Relaxed crystal structures

Zn8PtSc15O32 (C2/m), relaxed in HSE06:
{"group": "C2/m", "cell": {"a": 12.273, "b": 12.361, "c": 8.774, "beta": 90.53}, "sites": [["Zn", "4i", 0.1274, 0, 0.6159], ["Zn", "4i", 0.3738, 0, 0.3731], ["Zn", "8j", 0.1256, 0.2532, 0.8717], ["Pt", "2a", 0, 0, 0], ["Sc", "2b", 0, 0.5, 0], ["Sc", "4f", 0.25, 0.25, 0.5], ["Sc", "4h", 0, 0.2513, 0.5], ["Sc", "4i", 0.2462, 0, 0.9968], ["Sc", "8j", 0.1201, 0.1239, 0.2492], ["Sc", "8j", 0.1256, 0.3751, 0.2503], ["O", "4i", 0.0085, 0, 0.2661], ["O", "4i", 0.2381, 0, 0.2362], ["O", "4i", 0.2586, 0, 0.7581], ["O", "4i", 0.4915, 0, 0.7609], ["O", "8j", 0.0081, 0.2517, 0.2602], ["O", "8j", 0.1206, 0.1166, 0.0061], ["O", "8j", 0.1255, 0.1363, 0.4884], ["O", "8j", 0.1255, 0.367, 0.4904], ["O", "8j", 0.1269, 0.3847, 0.0101], ["O", "8j", 0.2398, 0.2491, 0.2586]]}

Zn8NiSc15O32 (C2/m), relaxed in HSE06:
{"group": "C2/m", "cell": {"a": 12.235, "b": 12.317, "c": 8.742, "beta": 90.46}, "sites": [["Zn", "4i", 0.1245, 0, 0.6223], ["Zn", "4i", 0.373, 0, 0.3724], ["Zn", "8j", 0.1243, 0.2499, 0.874], ["Ni", "2a", 0, 0, 0], ["Sc", "2b", 0, 0.5, 0], ["Sc", "4f", 0.25, 0.25, 0.5], ["Sc", "4h", 0, 0.2514, 0.5], ["Sc", "4i", 0.2443, 0, 0.9964], ["Sc", "8j", 0.1192, 0.1235, 0.2478], ["Sc", "8j", 0.1256, 0.3751, 0.25], ["O", "4i", 0.0063, 0, 0.2446], ["O", "4i", 0.238, 0, 0.2365], ["O", "4i", 0.2585, 0, 0.7582], ["O", "4i", 0.4916, 0, 0.761], ["O", "8j", 0.008, 0.2517, 0.2601], ["O", "8j", 0.1136, 0.11, 0.0054], ["O", "8j", 0.1244, 0.1347, 0.4885], ["O", "8j", 0.1258, 0.3668, 0.4906], ["O", "8j", 0.1276, 0.3837, 0.0097], ["O", "8j", 0.2402, 0.249, 0.2571]]}

Zn8Sc15SbO32 (R-3m), relaxed in HSE06:
{"group": "R-3m", "cell": {"a": 12.388, "c": 15.245}, "sites": [["Zn", "6c", 0, 0, 0.1233], ["Zn", "18h", 0.165, 0.835, 0.2082], ["Sc", "9d", 0.5, 0, 0.5], ["Sc", "18f", 0.2501, 0, 0], ["Sc", "18h", 0.0837, 0.9163, 0.6696], ["Sb", "3b", 0, 0, 0.5], ["O", "6c", 0, 0, 0.2579], ["O", "18h", 0.0815, 0.9185, 0.4055], ["O", "18h", 0.0896, 0.9104, 0.9203], ["O", "18h", 0.1662, 0.8338, 0.5932], ["O", "36i", 0.0137, 0.2575, 0.748]]}

Zn8PdSc15O32 (C2/m), relaxed in HSE06:
{"group": "C2/m", "cell": {"a": 12.278, "b": 12.353, "c": 8.763, "beta": 90.44}, "sites": [["Zn", "4i", 0.1266, 0, 0.6186], ["Zn", "4i", 0.3738, 0, 0.3732], ["Zn", "8j", 0.1252, 0.2523, 0.8724], ["Pd", "2a", 0, 0, 0], ["Sc", "2b", 0, 0.5, 0], ["Sc", "4f", 0.25, 0.25, 0.5], ["Sc", "4h", 0, 0.2512, 0.5], ["Sc", "4i", 0.2463, 0, 0.9972], ["Sc", "8j", 0.1206, 0.124, 0.2491], ["Sc", "8j", 0.1255, 0.3751, 0.2502], ["O", "4i", 0.0082, 0, 0.2586], ["O", "4i", 0.2384, 0, 0.2369], ["O", "4i", 0.2587, 0, 0.7583], ["O", "4i", 0.4914, 0, 0.7607], ["O", "8j", 0.0083, 0.2515, 0.2601], ["O", "8j", 0.1206, 0.1157, 0.0066], ["O", "8j", 0.1252, 0.1356, 0.4888], ["O", "8j", 0.1255, 0.3667, 0.4905], ["O", "8j", 0.1267, 0.3844, 0.01], ["O", "8j", 0.24, 0.2492, 0.2585]]}

Zn8PdSc15O32 (C2/m), relaxed in r2SCAN:
{"group": "C2/m", "cell": {"a": 12.265, "b": 12.347, "c": 8.754, "beta": 90.51}, "sites": [["Zn", "4i", 0.127, 0, 0.6177], ["Zn", "4i", 0.3736, 0, 0.373], ["Zn", "8j", 0.1256, 0.2528, 0.8723], ["Pd", "2a", 0, 0, 0], ["Sc", "2b", 0, 0.5, 0], ["Sc", "4f", 0.25, 0.25, 0.5], ["Sc", "4h", 0, 0.2513, 0.5], ["Sc", "4i", 0.2461, 0, 0.9968], ["Sc", "8j", 0.1201, 0.124, 0.2487], ["Sc", "8j", 0.1254, 0.3751, 0.2502], ["O", "4i", 0.0072, 0, 0.2601], ["O", "4i", 0.2386, 0, 0.2371], ["O", "4i", 0.2582, 0, 0.7574], ["O", "4i", 0.492, 0, 0.7601], ["O", "8j", 0.0076, 0.2517, 0.2596], ["O", "8j", 0.1213, 0.1174, 0.0055], ["O", "8j", 0.1251, 0.1352, 0.4891], ["O", "8j", 0.1256, 0.3674, 0.4911], ["O", "8j", 0.1268, 0.3841, 0.0095], ["O", "8j", 0.2403, 0.249, 0.258]]}

Zn8Sc15RhO32 (R-3m), relaxed in HSE06:
{"group": "R-3m", "cell": {"a": 12.365, "c": 14.984}, "sites": [["Zn", "6c", 0, 0, 0.1271], ["Zn", "18h", 0.1651, 0.8349, 0.2083], ["Sc", "9d", 0.5, 0, 0.5], ["Sc", "18f", 0.2496, 0, 0], ["Sc", "18h", 0.0832, 0.9168, 0.662], ["Rh", "3b", 0, 0, 0.5], ["O", "6c", 0, 0, 0.263], ["O", "18h", 0.0778, 0.9222, 0.4175], ["O", "18h", 0.0893, 0.9107, 0.9191], ["O", "18h", 0.1657, 0.8343, 0.0747], ["O", "36i", 0.0126, 0.2554, 0.7456]]}

Zn8Sc15GaO32 (R-3m), no spin, relaxed in HSE06:
{"group": "R-3m", "cell": {"a": 12.341, "c": 15.029}, "sites": [["Zn", "6c", 0, 0, 0.1265], ["Zn", "18h", 0.1671, 0.8329, 0.2083], ["Sc", "9d", 0.5, 0, 0.5], ["Sc", "18f", 0.2498, 0, 0], ["Sc", "18h", 0.0832, 0.9168, 0.6639], ["Ga", "3b", 0, 0, 0.5], ["O", "6c", 0, 0, 0.2613], ["O", "18h", 0.0754, 0.9246, 0.4184], ["O", "18h", 0.0894, 0.9106, 0.9193], ["O", "18h", 0.1661, 0.8339, 0.0745], ["O", "36i", 0.0119, 0.2554, 0.746]]}

ZnGa2O4 (Fd-3m), no spin, relaxed in HSE06:
{"group": "Fd-3m", "origin": 2, "cell": {"a": 8.336}, "sites": [["Zn", "8a", 0.125, 0.125, 0.125], ["Ga", "16d", 0.5, 0.5, 0.5], ["O", "32e", 0.2619, 0.2619, 0.2619]]}

YZn8Sc15O32 (R-3m), relaxed in HSE06:
{"group": "R-3m", "cell": {"a": 12.371, "c": 15.254}, "sites": [["Y", "3a", 0, 0, 0], ["Zn", "6c", 0, 0, 0.3768], ["Zn", "18h", 0.166, 0.834, 0.7085], ["Sc", "9e", 0.5, 0, 0], ["Sc", "18g", 0.2502, 0, 0.5], ["Sc", "18h", 0.0836, 0.9164, 0.1701], ["O", "6c", 0, 0, 0.2429], ["O", "18h", 0.0799, 0.9201, 0.907], ["O", "18h", 0.0897, 0.9103, 0.4204], ["O", "18h", 0.1661, 0.8339, 0.0933], ["O", "36i", 0.0132, 0.2573, 0.248]]}

BiZn8Sc15O32 (R-3m), relaxed in HSE06:
{"group": "R-3m", "cell": {"a": 12.396, "c": 15.287}, "sites": [["Bi", "3a", 0, 0, 0], ["Zn", "6c", 0, 0, 0.3773], ["Zn", "18h", 0.1647, 0.8353, 0.7085], ["Sc", "9e", 0.5, 0, 0], ["Sc", "18g", 0.2502, 0, 0.5], ["Sc", "18h", 0.0838, 0.9162, 0.1708], ["O", "6c", 0, 0, 0.2427], ["O", "18h", 0.0829, 0.9171, 0.9028], ["O", "18h", 0.0896, 0.9104, 0.4205], ["O", "18h", 0.166, 0.834, 0.0933], ["O", "36i", 0.014, 0.2579, 0.2484]]}
